Relaxed point defects in ZnIn2SnP4 (I-42m)

Each is one defect in a periodic cell, named by the atoms that it adds and removes. Nearby atoms may have rearranged, and its site needn't be the most stable one. Unless it was free, the lattice is the bulk crystal's, which may come from another functional.

Si in place of one P atom (In12P23SiSn6Zn6, charge +1), loosely relaxed in r2SCAN:
48
Lattice="2.8881 -8.6642 -5.7944 2.8881 8.6642 -5.7944 8.6642 -2.8881 5.7944" pbc="T T T"
In 5.82 -2.807 -8.797
In 8.446 0.248 -8.633
In 5.892 2.787 -8.11
P 4.342 -4.19 -7.339
P 7.26 -1.472 -7.179
P 4.2 1.366 -7.02
Sn 5.766 -5.644 -5.865
Zn 2.995 -2.991 -5.82
Zn 8.691 -2.866 -5.82
Sn 11.624 -0.147 -5.829
Sn 5.747 -0.113 -5.695
Zn 8.736 2.808 -5.696
Zn 2.869 2.888 -5.745
Si 3.77 -6.821 -4.698
P 13.033 -4.253 -4.488
P 7.307 -4.236 -4.426
P 10.066 -1.536 -4.4
P 7.256 1.454 -4.393
P 4.291 4.286 -4.444
P 4.24 -1.585 -4.335
In 8.673 -5.767 -2.908
In 11.548 -2.957 -2.889
In 5.816 -2.91 -2.873
In 2.911 0.042 -2.906
In 8.657 -0.039 -2.898
In 5.76 2.882 -2.909
In 11.45 3.032 -2.714
P 10.125 -10.22 -1.562
P 1.436 -1.344 -1.364
P 10.166 1.344 -1.376
P 4.365 1.429 -1.372
P 7.143 4.393 -1.418
P 7.233 -7.157 -1.32
P 10.184 -4.463 -1.318
P 7.165 -1.396 -1.339
P 4.522 -4.307 -1.175
Sn 8.696 -2.897 -0.002
Zn 5.745 0.031 -0.009
Sn 8.642 2.899 -0.034
Sn 2.891 -2.829 0.057
P 10.789 -7.826 1.237
P 7.152 1.404 1.343
P 7.179 -4.377 1.388
P 10.153 -1.389 1.392
P 4.239 -1.203 1.406
In 5.642 -2.841 2.811
In 8.66 0.041 2.856
Zn 8.549 -2.887 5.676

Si in place of one P atom (In12P23SiSn6Zn6, charge +3), relaxed in r2SCAN:
48
Lattice="2.8881 -8.6642 -5.7944 2.8881 8.6642 -5.7944 8.6642 -2.8881 5.7944" pbc="T T T"
Si 6.222 -0.218 -9.052
In 5.764 -3.11 -8.653
P 4.933 1.164 -7.822
P 7.265 -1.48 -7.187
P 4.22 -4.218 -7.082
Zn 8.747 -2.965 -5.818
Sn 5.846 0.032 -5.694
Sn 5.555 -5.703 -5.479
P 10.014 -1.405 -4.526
P 4.336 4.252 -4.451
P 12.999 -4.348 -4.385
P 7.27 -4.144 -4.423
P 4.247 -1.39 -4.391
P 7.278 1.61 -4.394
In 3.308 -5.554 -3.266
In 11.44 -2.811 -3.014
In 6.035 -8.728 -2.888
In 8.684 -5.617 -2.931
In 5.849 -2.717 -2.893
In 8.65 0.043 -2.949
In 2.919 0.124 -2.83
In 5.706 2.854 -2.792
P 10.199 1.423 -1.483
P 10.177 -10.143 -1.374
P 7.186 -7.059 -1.419
P 4.484 -4.287 -1.418
P 10.162 -4.224 -1.387
P 1.419 -1.377 -1.408
P 7.168 -1.226 -1.356
P 7.213 4.382 -1.412
P 4.243 1.511 -1.187
Zn 11.342 5.524 -0.206
Sn 8.687 -8.6 -0.053
Sn 2.901 -2.882 -0.055
Sn 8.62 2.786 -0.086
Zn 5.781 -5.708 -0.016
Zn 11.538 -5.597 -0.05
Sn 8.64 -2.766 -0.016
Zn 5.752 0.118 0.003
Zn 11.266 0.291 0.223
P 10.223 -7.105 1.272
P 7.221 -4.36 1.331
P 4.453 -1.417 1.302
P 10.15 -1.339 1.421
P 7.144 1.432 1.426
In 8.746 -5.742 2.828
In 5.837 -2.908 2.869
In 8.667 0.066 2.938

Si in place of one P atom (In12P23SiSn6Zn6, charge +2, atomic moments summing to 0.5 μB), loosely relaxed in r2SCAN:
48
Lattice="2.8881 -8.6642 -5.7944 2.8881 8.6642 -5.7944 8.6642 -2.8881 5.7944" pbc="T T T"
Si 6.353 0.047 -9.054
In 5.691 -3.039 -8.756
P 4.878 1.238 -7.801
P 7.199 -1.47 -7.292
P 4.219 -4.209 -7.138
Zn 8.741 -2.908 -5.889
Sn 5.817 0.016 -5.749
Sn 5.576 -5.657 -5.546
P 12.887 -4.459 -4.47
P 7.295 -4.119 -4.456
P 10.033 -1.426 -4.536
P 4.293 4.24 -4.478
P 4.243 -1.403 -4.403
P 7.26 1.573 -4.423
In 3.439 -5.576 -3.269
In 11.482 -2.871 -3.053
In 8.653 0.019 -2.974
In 8.705 -5.613 -2.949
In 5.858 -2.72 -2.906
In 5.674 2.845 -2.85
In 6.065 -8.585 -2.845
In 2.901 0.098 -2.831
P 10.136 1.429 -1.489
P 7.154 4.365 -1.464
P 4.531 -4.28 -1.382
P 10.174 -4.231 -1.392
P 1.421 -1.371 -1.355
P 7.17 -1.239 -1.359
P 10.234 -10.191 -1.299
P 7.287 -7.027 -1.338
P 4.243 1.496 -1.211
Zn 11.529 -5.639 -0.051
Sn 8.516 2.77 -0.086
Sn 8.757 -8.611 -0.004
Zn 5.811 -5.714 0.028
Sn 2.906 -2.893 -0.026
Sn 8.639 -2.787 -0.017
Zn 5.699 0.052 0.004
Zn 11.412 5.514 -0.003
Zn 11.225 0.29 0.194
P 10.269 -7.116 1.346
P 7.239 -4.359 1.375
P 4.425 -1.419 1.374
P 10.138 -1.351 1.418
P 7.08 1.363 1.418
In 8.759 -5.748 2.886
In 5.857 -2.901 2.924
In 8.637 0.041 2.946

Si in place of one P atom (In24P47SiSn12Zn12, charge -1), relaxed in r2SCAN:
96
Lattice="-8.6642 -8.6642 -5.7944 8.6642 -8.6642 -5.7944 5.7762 -5.7762 11.5889" pbc="T T T"
Si 1.33 -15.993 -10.224
In 0.019 -14.456 -8.704
P 1.516 -18.836 -7.156
P -1.513 -15.807 -7.152
P -4.275 -13.043 -7.17
P 1.488 -13.043 -7.162
Zn -2.896 -14.429 -5.781
Zn 2.885 -14.449 -5.807
Sn 5.764 -11.567 -5.782
Sn -5.767 -11.531 -5.788
Sn 0.012 -11.542 -5.788
Zn 2.895 -8.664 -5.792
P 4.286 -18.827 -4.413
P 1.502 -15.836 -4.422
P -1.486 -13.052 -4.411
P 4.257 -13.066 -4.412
P -4.256 -10.058 -4.401
P 7.264 -10.064 -4.43
P 1.504 -10.036 -4.401
P -1.507 -7.27 -4.412
P 4.286 -7.273 -4.417
In 2.891 -17.33 -2.901
In 0.013 -14.444 -2.901
In 5.775 -14.438 -2.898
In -2.876 -11.552 -2.898
In 2.893 -11.546 -2.893
In 8.676 -11.528 -2.895
In 5.8 -8.651 -2.895
In -5.796 -8.64 -2.913
In -0.002 -8.649 -2.889
In -2.911 -5.767 -2.897
In 2.899 -5.772 -2.9
P 1.393 -18.718 -1.379
P -1.383 -15.934 -1.376
P 4.39 -15.942 -1.379
P -4.381 -12.933 -1.372
P 1.39 -12.936 -1.376
P 7.168 -12.934 -1.39
P -1.381 -10.158 -1.372
P 4.398 -10.155 -1.379
P -4.377 -7.179 -1.369
P 1.393 -7.149 -1.374
P -1.391 -4.388 -1.382
Sn 2.907 -20.209 0.008
Zn 0.007 -17.329 -0.002
Zn 5.78 -17.343 -0.007
Sn -2.878 -14.43 0.011
Sn 2.89 -14.442 0.001
Sn 8.654 -14.442 -0.002
Zn 5.783 -11.554 -0.004
Zn 11.554 -11.554 0.012
Zn 0.005 -11.548 0.004
Sn -2.878 -8.651 0.011
Sn 2.894 -8.656 0.002
Sn 8.661 -8.665 -0.013
Zn 0.002 -5.76 0.004
P 4.379 -18.695 1.392
P 1.375 -15.925 1.38
P 7.163 -15.95 1.376
P -1.382 -12.927 1.386
P 4.4 -12.943 1.37
P 10.156 -12.948 1.373
P 1.397 -10.156 1.377
P 7.163 -10.163 1.38
P -1.373 -7.15 1.384
P 4.384 -7.154 1.391
P 1.393 -4.372 1.379
In 2.882 -17.315 2.894
In 8.667 -17.349 2.895
In 5.779 -14.45 2.894
In 0.007 -14.42 2.918
In 11.538 -14.443 2.894
In 2.896 -11.557 2.89
In 8.667 -11.551 2.896
In -2.878 -11.539 2.918
In 0.004 -8.658 2.9
In 5.781 -8.66 2.898
In 2.883 -5.762 2.906
P 4.276 -15.823 4.422
P 10.047 -15.838 4.418
P 7.279 -13.057 4.412
P 13.037 -13.058 4.397
P 1.517 -13.028 4.41
P -1.477 -10.039 4.409
P 4.279 -10.05 4.413
P 1.506 -7.27 4.421
Zn 2.877 -14.433 5.793
Sn -0.023 -11.576 5.83
Sn 5.774 -11.56 5.791
Zn 2.898 -8.658 5.799
P 7.281 -10.062 7.159
P 1.512 -10.038 7.155
P 4.286 -7.27 7.174
In 5.784 -8.676 8.682
P 7.16 -7.177 10.191
Zn 5.756 -5.794 11.565

Si in place of one P atom (In24P47SiSn12Zn12, atomic moments summing to 0.5 μB), loosely relaxed in r2SCAN:
96
Lattice="-8.6642 -8.6642 -5.7944 8.6642 -8.6642 -5.7944 5.7762 -5.7762 11.5889" pbc="T T T"
Si 1.355 -15.945 -10.212
In -0.035 -14.425 -8.71
P -1.514 -15.809 -7.151
P -4.271 -13.052 -7.18
P 1.495 -13.047 -7.175
Sn 0.005 -17.324 -5.808
Zn 2.878 -14.443 -5.807
Sn 5.766 -11.57 -5.794
Sn 0.004 -11.537 -5.801
P 4.278 -18.827 -4.417
P 1.504 -15.83 -4.422
P -1.483 -13.053 -4.423
P 4.265 -13.062 -4.415
P -4.247 -10.078 -4.421
P 7.261 -10.078 -4.399
P 1.502 -10.037 -4.415
P -1.505 -7.267 -4.418
P 4.289 -7.274 -4.42
In 2.89 -17.325 -2.902
In 0.012 -14.439 -2.902
In 5.775 -14.444 -2.896
In -2.863 -11.566 -2.896
In 8.671 -11.566 -2.882
In 2.887 -11.542 -2.901
In -5.795 -8.727 -2.932
In -0.001 -8.651 -2.898
In 5.787 -8.647 -2.885
In -2.911 -5.777 -2.909
In 2.897 -5.779 -2.903
P 4.421 -21.697 -1.356
P 1.395 -18.716 -1.383
P -1.379 -15.937 -1.382
P 4.387 -15.939 -1.379
P 7.169 -12.951 -1.374
P -4.381 -12.937 -1.381
P 1.388 -12.93 -1.383
P -1.386 -10.155 -1.381
P 4.397 -10.162 -1.384
P 10.173 -10.191 -1.358
P -4.418 -7.176 -1.404
P 1.392 -7.155 -1.382
P -1.395 -4.39 -1.386
Sn 2.898 -20.196 0.013
Zn 0.006 -17.331 -0.003
Zn 5.785 -17.329 -0.007
Sn -2.875 -14.432 -0.007
Sn 2.889 -14.431 -0.005
Sn 8.674 -14.446 0.01
Zn 5.786 -11.554 -0.006
Zn 0.005 -11.544 0.002
Sn -2.899 -8.658 -0.015
Sn 2.896 -8.658 -0.009
Zn -0.005 -5.772 -0.009
Zn 5.768 -5.767 0.01
Sn 2.901 -2.902 0.005
Zn -0.031 -0.106 -0.025
P 4.367 -18.667 1.384
P 1.372 -15.919 1.371
P 7.169 -15.939 1.383
P -1.388 -12.925 1.375
P 4.401 -12.935 1.365
P 10.179 -12.945 1.394
P 1.394 -10.15 1.371
P 7.174 -10.162 1.371
P 4.387 -7.158 1.38
P -1.397 -7.148 1.358
P 1.385 -4.391 1.374
In 2.871 -17.294 2.899
In 8.671 -17.332 2.894
In 0.009 -14.41 2.897
In 5.778 -14.436 2.896
In 11.571 -14.444 2.916
In -2.868 -11.527 2.901
In 2.907 -11.54 2.878
In 8.67 -11.549 2.896
In 5.787 -8.659 2.889
In 0.005 -8.638 2.874
In 2.891 -5.772 2.897
P -1.483 -15.836 4.407
P 4.272 -15.811 4.419
P 10.06 -15.826 4.423
P 1.524 -13.023 4.396
P 7.282 -13.048 4.415
P -1.478 -10.014 4.394
P 4.286 -10.039 4.409
P 1.508 -7.268 4.415
Zn 2.876 -14.423 5.79
Zn 8.669 -14.436 5.796
Sn -0.004 -11.548 5.783
Sn 5.773 -11.55 5.788
Zn 2.896 -8.659 5.793
Zn 2.902 -2.905 5.807
P 7.283 -10.055 7.166
P 1.511 -10.032 7.156
P 4.289 -7.261 7.173
In 5.772 -8.677 8.678

Bi in place of one Sn atom (BiIn12P24Sn5Zn6, charge -1), relaxed in r2SCAN:
48
Lattice="2.8881 -8.6642 -5.7944 2.8881 8.6642 -5.7944 8.6642 -2.8881 5.7944" pbc="T T T"
In 5.801 -2.927 -8.714
P 7.412 -1.653 -7.284
P 4.122 1.642 -7.289
P 4.273 -4.283 -7.172
Sn 5.758 -5.792 -5.784
Zn 8.656 -2.944 -5.792
Zn 14.408 -2.908 -5.756
Bi 5.76 -0.012 -5.808
Sn 11.504 -0.025 -5.794
Zn 8.699 2.886 -5.755
Sn 5.777 5.742 -5.784
P 4.257 -7.287 -4.399
P 7.253 -4.29 -4.399
P 13.032 -4.293 -4.381
P 9.984 -1.511 -4.44
P 4.287 4.222 -4.415
P 4.132 -1.646 -4.289
P 7.392 1.601 -4.28
In 5.79 -8.705 -2.927
In 8.657 -5.786 -2.891
In 2.844 -5.748 -2.925
In 5.738 -2.929 -2.857
In 11.514 -2.853 -2.931
In 2.856 -0.044 -2.852
In 8.689 0.008 -2.861
In 5.795 2.893 -2.856
In 11.55 2.874 -2.887
In 8.654 5.766 -2.89
P 10.149 -10.175 -1.36
P 7.146 -7.178 -1.389
P 10.158 -4.376 -1.392
P 7.173 -1.408 -1.384
P 4.375 1.377 -1.366
P 4.38 -4.448 -1.343
P 1.353 -1.414 -1.324
P 10.176 1.393 -1.337
P 7.174 4.391 -1.343
Zn 11.506 -5.802 -0.021
Sn 8.682 -2.879 0.011
Zn 5.793 -0.011 -0.018
Zn 11.531 0.015 0.016
Sn 8.665 2.882 -0.002
P 10.114 -7.163 1.336
P 4.417 -1.404 1.347
P 7.191 -4.368 1.391
P 10.176 -1.39 1.406
P 7.161 1.378 1.383
In 8.656 -0.011 2.909

Bi in place of one Sn atom (BiIn24P48Sn11Zn12, charge +1), relaxed in r2SCAN:
96
Lattice="-8.6642 -8.6642 -5.7944 8.6642 -8.6642 -5.7944 5.7762 -5.7762 11.5889" pbc="T T T"
P 1.387 -15.943 -10.223
In 0.026 -14.411 -8.725
P 1.556 -18.882 -7.234
P 1.503 -13.051 -7.174
Bi 0 -17.325 -5.793
Zn 2.915 -14.417 -5.813
Sn 5.775 -11.556 -5.808
Sn 0.003 -11.548 -5.795
Zn 2.889 -8.673 -5.798
P 4.281 -18.83 -4.419
P 1.556 -15.771 -4.359
P -1.5 -13.049 -4.42
P 4.281 -13.048 -4.41
P -4.265 -10.06 -4.428
P 1.502 -10.052 -4.417
P 7.276 -10.053 -4.427
P -1.502 -7.279 -4.415
P 4.265 -7.269 -4.425
In 2.92 -17.353 -2.868
In -0.025 -14.408 -2.866
In 5.781 -14.445 -2.902
In 2.885 -11.55 -2.899
In 8.641 -11.583 -2.931
In -2.884 -11.548 -2.895
In -0.001 -8.665 -2.9
In 5.744 -8.689 -2.931
In -5.744 -8.639 -2.933
In -2.884 -5.773 -2.901
In 2.879 -5.775 -2.899
P 4.398 -15.934 -1.371
P 1.394 -12.931 -1.369
P 7.167 -12.944 -1.377
P -1.385 -10.164 -1.379
P 4.387 -10.165 -1.377
P -4.384 -7.164 -1.379
P 1.388 -7.167 -1.382
P 7.105 -7.106 -1.439
P -1.384 -4.392 -1.38
P 4.387 -4.386 -1.39
Zn 0.001 -17.326 0.007
Zn 5.786 -17.33 -0.002
Sn -2.89 -14.436 0.015
Sn 2.89 -14.439 0.006
Sn 8.667 -14.448 0.002
Zn 5.757 -11.576 -0.02
Zn -0.001 -11.545 0.005
Sn -2.881 -8.664 0.001
Sn 2.881 -8.665 0
Zn 0.001 -5.784 -0.006
Zn 5.751 -5.752 0.019
Sn 2.888 -2.887 -0.006
P 4.383 -18.707 1.367
P 1.388 -15.937 1.377
P 7.164 -15.941 1.379
P -1.383 -12.937 1.377
P 4.388 -12.94 1.387
P 10.166 -12.943 1.376
P 1.388 -10.163 1.381
P 7.108 -10.215 1.435
P -1.384 -7.164 1.376
P 4.385 -7.164 1.376
P 1.395 -4.397 1.367
In 2.888 -17.323 2.894
In 8.669 -17.328 2.89
In 0 -14.438 2.897
In 5.777 -14.446 2.898
In 11.557 -14.444 2.897
In -2.882 -11.557 2.898
In 2.881 -11.552 2.899
In 8.687 -11.582 2.926
In -0.001 -8.664 2.897
In 5.743 -8.639 2.931
In 2.883 -5.779 2.899
P 4.276 -15.831 4.414
P 10.051 -15.829 4.411
P 1.501 -13.056 4.416
P 7.27 -13.06 4.423
P 13.054 -13.054 4.414
P -1.5 -10.052 4.412
P 4.267 -10.059 4.425
P 10.051 -10.05 4.422
P 1.501 -7.279 4.416
P 7.276 -7.274 4.425
P 4.28 -4.28 4.407
Zn 2.895 -14.44 5.789
Sn 5.775 -11.554 5.802
Sn 11.557 -11.558 5.794
Sn 0.005 -11.549 5.786
Zn 2.885 -8.663 5.798
Zn 2.912 -2.911 5.81
P 1.501 -10.055 7.17
P 7.276 -10.049 7.17
P 4.274 -7.278 7.172
In 5.775 -8.665 8.689
P 7.165 -7.166 10.205
Zn 5.779 -5.782 11.579

Bi in place of one Sn atom (BiIn24P48Sn11Zn12, atomic moments summing to 0.5 μB), relaxed in r2SCAN:
96
Lattice="-8.6642 -8.6642 -5.7944 8.6642 -8.6642 -5.7944 5.7762 -5.7762 11.5889" pbc="T T T"
P 1.39 -15.936 -10.21
In -0.002 -14.412 -8.72
P 1.605 -18.931 -7.265
P 1.5 -13.058 -7.173
Bi 0 -17.326 -5.795
Zn 2.928 -14.408 -5.797
Sn -0.002 -11.561 -5.793
Sn 5.794 -11.538 -5.795
Zn 2.878 -8.682 -5.798
P 4.273 -18.829 -4.414
P -1.503 -13.058 -4.414
P 4.298 -13.028 -4.415
P -4.259 -10.061 -4.438
P 1.499 -10.066 -4.415
P 7.287 -10.042 -4.412
P -1.507 -7.285 -4.413
P 4.252 -7.274 -4.441
P 1.604 -15.723 -4.328
In 2.917 -17.324 -2.871
In 0.002 -14.412 -2.868
In 5.779 -14.438 -2.9
In -2.889 -11.555 -2.897
In 2.886 -11.557 -2.889
In 8.667 -11.581 -2.924
In -5.749 -8.664 -2.927
In -0.002 -8.675 -2.902
In 5.748 -8.66 -2.927
In -2.889 -5.777 -2.897
In 2.882 -5.779 -2.901
P 7.059 -7.059 -1.47
P 4.387 -21.713 -1.377
P 4.408 -15.929 -1.36
P 7.164 -12.937 -1.38
P -1.392 -10.165 -1.376
P 4.392 -10.164 -1.381
P -4.389 -7.166 -1.38
P 1.39 -7.178 -1.388
P -1.385 -4.392 -1.378
P 4.367 -4.375 -1.385
P 1.388 -12.921 -1.348
Zn 5.776 -23.095 0.002
Zn 5.792 -17.322 0.001
Sn 2.875 -14.453 0.01
Sn 8.667 -14.434 0.002
Zn 5.741 -11.585 -0.006
Zn -0.006 -11.538 0.016
Sn -2.89 -8.665 0.004
Sn 2.891 -8.667 0.002
Zn 0.002 -5.793 -0.015
Zn 5.742 -5.748 0.006
Sn 2.874 -2.879 -0.008
P 4.384 -18.695 1.355
P 1.373 -15.952 1.38
P 7.175 -15.938 1.381
P 4.367 -12.958 1.385
P -1.387 -12.941 1.381
P 10.165 -12.935 1.381
P 1.388 -10.156 1.387
P -1.387 -7.165 1.375
P 4.391 -7.168 1.381
P 1.39 -4.41 1.354
P 7.061 -10.266 1.466
In 2.884 -17.33 2.895
In 8.664 -17.33 2.905
In -0.002 -14.441 2.9
In 5.774 -14.446 2.892
In 11.553 -14.436 2.898
In -2.889 -11.553 2.897
In 2.884 -11.551 2.901
In 8.656 -11.581 2.924
In -0.001 -8.659 2.902
In 5.747 -8.671 2.928
In 2.887 -5.778 2.895
P 4.28 -15.838 4.409
P 10.056 -15.827 4.415
P 1.502 -13.057 4.417
P 7.261 -13.075 4.432
P -1.499 -10.054 4.416
P 4.25 -10.056 4.444
P 10.051 -10.053 4.407
P 1.499 -7.272 4.419
P 7.285 -7.287 4.413
P 4.294 -4.299 4.415
Zn 2.898 -14.449 5.783
Sn 0.004 -11.552 5.795
Sn 5.768 -11.559 5.802
Sn 11.549 -11.55 5.791
Zn 2.876 -8.655 5.809
Zn 8.664 -8.677 5.792
Sn 5.79 -5.79 5.798
Zn 2.918 -2.918 5.797
P 1.496 -10.052 7.179
P 7.271 -10.055 7.17
P 4.276 -7.274 7.176
In 5.774 -8.667 8.691
P 7.149 -7.155 10.208

Mg in place of one In atom (In11MgP24Sn6Zn6, charge +1), loosely relaxed in r2SCAN:
48
Lattice="2.8881 -8.6642 -5.7944 2.8881 8.6642 -5.7944 8.6642 -2.8881 5.7944" pbc="T T T"
P 6.644 0.988 -9.697
In 5.809 -2.958 -8.657
In 8.67 -0.096 -8.579
P 5.138 1.201 -8.049
P 4.219 -4.261 -7.115
P 7.39 -1.705 -7.108
Sn 5.958 -0.049 -5.911
Zn 8.732 -3.045 -5.739
Sn 5.679 -5.697 -5.647
P 12.996 -4.509 -4.456
P 4.305 -1.387 -4.489
P 10.071 -1.517 -4.446
P 7.284 1.523 -4.442
P 4.317 4.247 -4.43
P 7.262 -4.257 -4.302
Mg 3.033 -5.257 -3.061
In 11.641 -2.904 -3.062
In 8.675 -0.012 -2.961
In 5.799 -2.734 -2.868
In 2.909 0.034 -2.888
In 5.737 2.823 -2.863
In 8.639 5.773 -2.89
In 8.698 -5.743 -2.832
P 10.175 1.396 -1.484
P 7.143 -7.139 -1.377
P 4.452 -4.253 -1.359
P 10.209 -4.222 -1.419
P 1.387 -1.349 -1.369
P 7.167 -1.251 -1.355
P 7.171 4.307 -1.385
P 10.125 -10.199 -1.332
P 4.28 1.42 -1.249
Sn 8.653 -8.624 -0.013
Zn 5.785 -5.713 -0.008
Zn 11.512 -5.643 -0.044
Sn 2.896 -2.854 -0.012
Sn 8.64 -2.807 -0.024
Sn 8.603 2.748 -0.043
Zn 11.417 5.632 0.016
Zn 5.719 0.027 0.059
Zn 11.265 0.3 0.234
P 10.109 -7.038 1.271
P 7.164 -4.322 1.36
P 4.353 -1.374 1.41
P 10.146 -1.363 1.41
P 7.118 1.354 1.439
In 8.688 -5.695 2.855
In 8.621 -0.021 2.964

Mg in place of one In atom (In23MgP48Sn12Zn12, charge -1), relaxed in r2SCAN:
96
Lattice="-8.6642 -8.6642 -5.7944 8.6642 -8.6642 -5.7944 5.7762 -5.7762 11.5889" pbc="T T T"
P 1.363 -15.914 -10.2
Mg -0.002 -14.439 -8.692
P 1.499 -18.817 -7.17
P -1.479 -15.806 -7.185
P -4.267 -13.052 -7.174
P 1.474 -13.074 -7.184
Zn 2.87 -14.415 -5.801
Sn -5.769 -11.553 -5.8
Sn 0.025 -11.57 -5.807
Sn 5.776 -11.543 -5.79
Zn -8.638 -8.652 -5.784
Zn -2.885 -8.674 -5.798
Zn 2.895 -8.668 -5.791
P 4.275 -18.828 -4.413
P 1.498 -15.832 -4.421
P -1.501 -13.053 -4.421
P 4.278 -13.049 -4.415
P -4.276 -10.054 -4.412
P 1.498 -10.047 -4.413
P 7.275 -10.043 -4.417
P -1.506 -7.276 -4.411
P 4.286 -7.279 -4.42
In 2.877 -17.326 -2.898
In -0.002 -14.444 -2.907
In 5.777 -14.433 -2.9
In -2.885 -11.557 -2.903
In 2.886 -11.55 -2.9
In 8.666 -11.537 -2.896
In 0 -8.665 -2.895
In -5.804 -8.645 -2.927
In 5.797 -8.64 -2.871
In -2.907 -5.774 -2.896
In 2.903 -5.781 -2.899
P 4.389 -15.936 -1.388
P 1.385 -12.944 -1.381
P 7.17 -12.94 -1.381
P -1.392 -10.163 -1.375
P 4.389 -10.168 -1.383
P -4.405 -7.165 -1.378
P 1.391 -7.162 -1.379
P -1.393 -4.391 -1.379
Sn 2.908 -20.192 0.019
Zn 5.751 -17.34 0.003
Sn 2.885 -14.446 -0.001
Sn 8.658 -14.446 0.009
Zn 0.001 -11.554 -0.001
Zn 5.778 -11.555 -0.002
Zn 11.546 -11.545 0
Sn -2.898 -8.658 -0.002
Sn 2.894 -8.666 -0.002
Sn 8.636 -8.646 -0.015
Zn 0.002 -5.775 0
Zn 5.789 -5.8 -0.011
P 4.413 -18.738 1.387
P 7.161 -15.951 1.377
P 1.384 -15.941 1.38
P -1.389 -12.939 1.379
P 4.391 -12.946 1.375
P 10.165 -12.943 1.377
P 1.391 -10.164 1.377
P 7.164 -10.171 1.38
P -1.386 -7.165 1.378
P 4.382 -7.161 1.384
P 1.386 -4.383 1.379
In 2.912 -17.35 2.869
In 8.642 -17.355 2.924
In 5.77 -14.458 2.899
In 0.001 -14.442 2.9
In 11.555 -14.436 2.904
In -2.89 -11.552 2.906
In 2.889 -11.559 2.895
In 8.66 -11.557 2.897
In -0.004 -8.672 2.9
In 5.777 -8.667 2.892
In 2.882 -5.774 2.9
P 4.274 -15.843 4.418
P 10.052 -15.829 4.408
P 1.506 -13.054 4.413
P 7.274 -13.062 4.415
P 13.052 -13.052 4.421
P -1.498 -10.055 4.42
P 4.277 -10.055 4.414
P 10.048 -10.062 4.411
P 1.497 -7.277 4.417
P 7.276 -7.279 4.417
P 4.274 -4.273 4.419
Sn -0.016 -11.58 5.81
Sn 5.776 -11.56 5.795
Zn 2.884 -8.67 5.795
Zn 8.668 -8.67 5.792
Sn 5.776 -5.777 5.796
P 1.489 -10.05 7.169
P 7.278 -10.06 7.171
P 4.273 -7.278 7.172
In 5.775 -8.672 8.688
P 7.16 -7.171 10.204

Mg in place of one In atom (In23MgP48Sn12Zn12, atomic moments summing to 0.6 μB), relaxed in r2SCAN:
96
Lattice="-8.6642 -8.6642 -5.7944 8.6642 -8.6642 -5.7944 5.7762 -5.7762 11.5889" pbc="T T T"
P 1.358 -15.909 -10.195
Mg -0.004 -14.438 -8.683
P 1.497 -18.815 -7.168
P -1.481 -15.801 -7.175
P -4.268 -13.052 -7.169
P 1.482 -13.059 -7.17
Zn 2.871 -14.427 -5.797
Sn 0.013 -11.562 -5.799
Sn -5.772 -11.549 -5.797
Sn 5.774 -11.544 -5.794
Zn -8.644 -8.652 -5.779
Zn -2.891 -8.667 -5.793
Zn 2.889 -8.665 -5.784
P 4.269 -18.826 -4.41
P 1.494 -15.828 -4.414
P -1.505 -13.05 -4.414
P 4.273 -13.045 -4.412
P -4.277 -10.053 -4.412
P 1.496 -10.042 -4.403
P 7.273 -10.04 -4.413
P -1.51 -7.275 -4.407
P 4.283 -7.275 -4.411
In 2.875 -17.333 -2.892
In -0.007 -14.442 -2.899
In 5.776 -14.441 -2.897
In -2.893 -11.551 -2.897
In 2.879 -11.551 -2.893
In 8.665 -11.54 -2.896
In -0.008 -8.66 -2.888
In -5.808 -8.649 -2.93
In 5.792 -8.643 -2.869
In -2.909 -5.775 -2.894
In 2.895 -5.777 -2.892
P 4.388 -21.714 -1.368
P 4.385 -15.935 -1.379
P 1.381 -12.939 -1.372
P 7.165 -12.935 -1.379
P -1.394 -10.163 -1.371
P 4.389 -10.166 -1.373
P -4.408 -7.165 -1.377
P 1.388 -7.161 -1.373
P -1.393 -4.389 -1.377
Sn 2.907 -20.197 0.024
Zn 5.754 -17.342 0.009
Sn 2.881 -14.443 0.008
Sn 8.659 -14.444 0.006
Zn 5.774 -11.557 0.004
Zn -0.005 -11.548 0.006
Zn 11.543 -11.544 0.001
Sn -2.901 -8.662 0.001
Sn 2.888 -8.664 0.007
Sn 8.633 -8.653 -0.01
Zn -0.001 -5.773 0.004
Zn 5.782 -5.798 -0.003
P 4.408 -18.727 1.393
P 1.378 -15.937 1.385
P 7.159 -15.942 1.378
P -1.391 -12.936 1.384
P 4.389 -12.942 1.384
P 10.162 -12.937 1.38
P 1.388 -10.164 1.383
P 7.16 -10.172 1.388
P -1.389 -7.164 1.378
P 4.38 -7.16 1.392
P 1.385 -4.381 1.38
In 8.643 -17.351 2.917
In 2.904 -17.346 2.874
In 5.768 -14.453 2.904
In -0.006 -14.437 2.906
In 11.553 -14.435 2.901
In -2.893 -11.551 2.907
In 2.884 -11.556 2.902
In 8.658 -11.561 2.903
In -0.007 -8.671 2.904
In 5.772 -8.667 2.901
In 2.879 -5.77 2.904
P 4.268 -15.835 4.421
P 10.048 -15.819 4.414
P 1.503 -13.053 4.417
P 7.273 -13.059 4.424
P -1.502 -10.052 4.423
P 4.275 -10.054 4.422
P 10.045 -10.057 4.42
P 1.495 -7.275 4.419
P 7.274 -7.275 4.424
P 4.27 -4.271 4.423
Sn -0.019 -11.58 5.811
Sn 5.771 -11.558 5.805
Zn 2.881 -8.668 5.797
Zn 8.664 -8.667 5.798
Sn 5.771 -5.772 5.802
P 7.276 -10.055 7.176
P 1.488 -10.05 7.171
P 4.269 -7.277 7.174
In 5.772 -8.667 8.692
P 7.157 -7.167 10.211
